Relaxed point defects in Y2ZrSe5 (Pnma)

Each is one defect in a periodic cell, named by the atoms that it adds and removes. Nearby atoms may have rearranged, and its site needn't be the most stable one. Unless it was free, the lattice is the bulk crystal's, which may come from another functional.

One interstitial H atom (HSe40Y16Zr8, charge +1), loosely relaxed in r2SCAN:
65
Lattice="0 8.0761 -7.6174 0 8.0761 7.6174 12.2064 0 0" pbc="T T T"
Y 2.187 8.134 -7.493
Se 4.924 7.77 -6.427
Se 2.528 10.11 -5.298
Se 2.172 6.064 -5.129
Se 11.018 7.795 -5.009
Zr 12.132 10.118 -4.415
Se 6.044 10.112 -4.191
Y 8.292 8.13 -3.944
Y 3.905 4.076 -3.668
Y 3.891 8.015 -3.745
Se 6.136 6.072 -3.435
Zr 0.051 6.08 -3.197
Se 1.181 3.76 -2.6
Se 1.184 8.402 -2.588
Se 1.143 11.846 -2.598
Se 10.006 10.11 -2.491
Se 9.66 6.086 -2.332
Se 3.555 6.093 -1.475
Se 3.727 10.12 -1.521
Se 3.549 14.128 -1.472
Se 3.912 2.033 -1.321
H 5.207 10.412 -1.29
Se 7.268 3.758 -1.2
Se 7.258 8.412 -1.186
Se 7.246 11.797 -1.187
Zr 6.151 6.077 -0.609
Zr 6.147 14.143 -0.608
Se 0.016 6.058 -0.381
Se 0.009 14.171 -0.38
Y 9.99 4.081 -0.127
Y 10.004 8.046 -0.142
Y 10.012 12.169 -0.139
Y 2.189 4.009 0.117
Y 2.122 8.054 0.207
Y 2.115 12.159 0.191
Se 12.157 2.036 0.383
Se 12.172 10.106 0.38
Zr 6.029 2.033 0.605
Zr 6.227 10.097 0.758
Se 4.921 4.372 1.19
Se 4.891 7.862 1.184
Se 4.891 12.346 1.18
Se 8.278 6.086 1.315
Se 8.283 14.126 1.31
Se 8.623 2.031 1.474
Se 8.743 10.109 1.531
Se 2.524 10.11 2.331
Se 2.161 6.088 2.487
Se 11.008 4.354 2.599
Se 11.038 7.785 2.596
Se 11.051 12.44 2.599
Zr 12.145 10.111 3.217
Se 6.124 10.108 3.492
Y 8.285 4.014 3.662
Y 8.323 8.105 3.706
Y 8.329 12.113 3.703
Y 3.859 4.141 3.862
Y 3.903 8.072 3.957
Se 6.125 6.07 4.185
Zr 0.027 6.083 4.417
Se 1.18 8.389 5.02
Se 10.025 10.108 5.136
Se 9.642 6.05 5.29
Se 7.268 8.384 6.419
Y 9.989 8.061 7.496

One interstitial H atom (HSe40Y16Zr8, charge -1), loosely relaxed in r2SCAN:
65
Lattice="0 8.0761 -7.6174 0 8.0761 7.6174 12.2064 0 0" pbc="T T T"
Y 2.198 8.111 -7.478
Se 4.929 7.756 -6.393
Se 2.533 10.089 -5.27
Se 2.196 6.069 -5.131
Se 11.025 7.801 -5.03
Zr 12.146 10.109 -4.413
Se 6.076 10.085 -4.185
Y 8.308 8.119 -3.947
Y 3.904 4.088 -3.688
Y 3.902 8.057 -3.649
Y 3.902 12.125 -3.642
Se 6.132 6.097 -3.405
Zr 0.066 6.062 -3.208
Se 1.177 3.744 -2.596
Se 1.164 8.384 -2.603
Se 1.167 11.821 -2.58
Se 10.017 10.109 -2.5
Se 9.679 6.076 -2.344
Se 3.536 6.037 -1.481
Se 3.562 14.132 -1.453
Se 3.895 2.005 -1.297
Se 3.947 10.064 -1.304
Se 7.255 3.746 -1.212
Se 7.331 8.33 -1.17
Se 7.264 11.787 -1.197
Zr 6.121 6.048 -0.578
Zr 6.162 14.103 -0.595
Se 0.018 6.053 -0.378
Se 0.037 14.16 -0.391
Y 9.994 4.07 -0.158
Y 10.032 12.222 -0.184
Y 10.025 8.067 -0.122
Y 2.195 3.996 0.143
Y 2.137 8.115 0.131
Y 2.262 12.052 0.142
Se 12.172 2.03 0.381
Se 12.177 10.134 0.371
Zr 6.043 1.989 0.598
Zr 6.212 9.915 0.75
Se 4.913 4.304 1.222
Se 4.737 7.728 1.186
Se 4.978 12.333 1.226
Se 8.299 6.006 1.288
Se 8.295 14.168 1.31
Se 8.635 2.025 1.462
Se 8.801 10.288 1.468
H 7.02 8.526 1.704
Se 2.514 10.098 2.35
Se 2.147 6.022 2.515
Se 11.012 4.339 2.596
Se 11.023 7.795 2.59
Se 11.074 12.474 2.593
Zr 12.125 10.124 3.198
Y 8.179 8.17 3.478
Se 6.042 10.165 3.526
Y 8.289 4.025 3.683
Y 8.313 12.114 3.668
Y 3.886 8.034 3.931
Se 6.109 6.048 4.174
Zr 0.038 6.062 4.415
Se 1.164 8.38 5.013
Se 10 10.125 5.111
Se 9.641 6.11 5.242
Se 7.261 8.361 6.378
Y 9.985 8.066 7.449
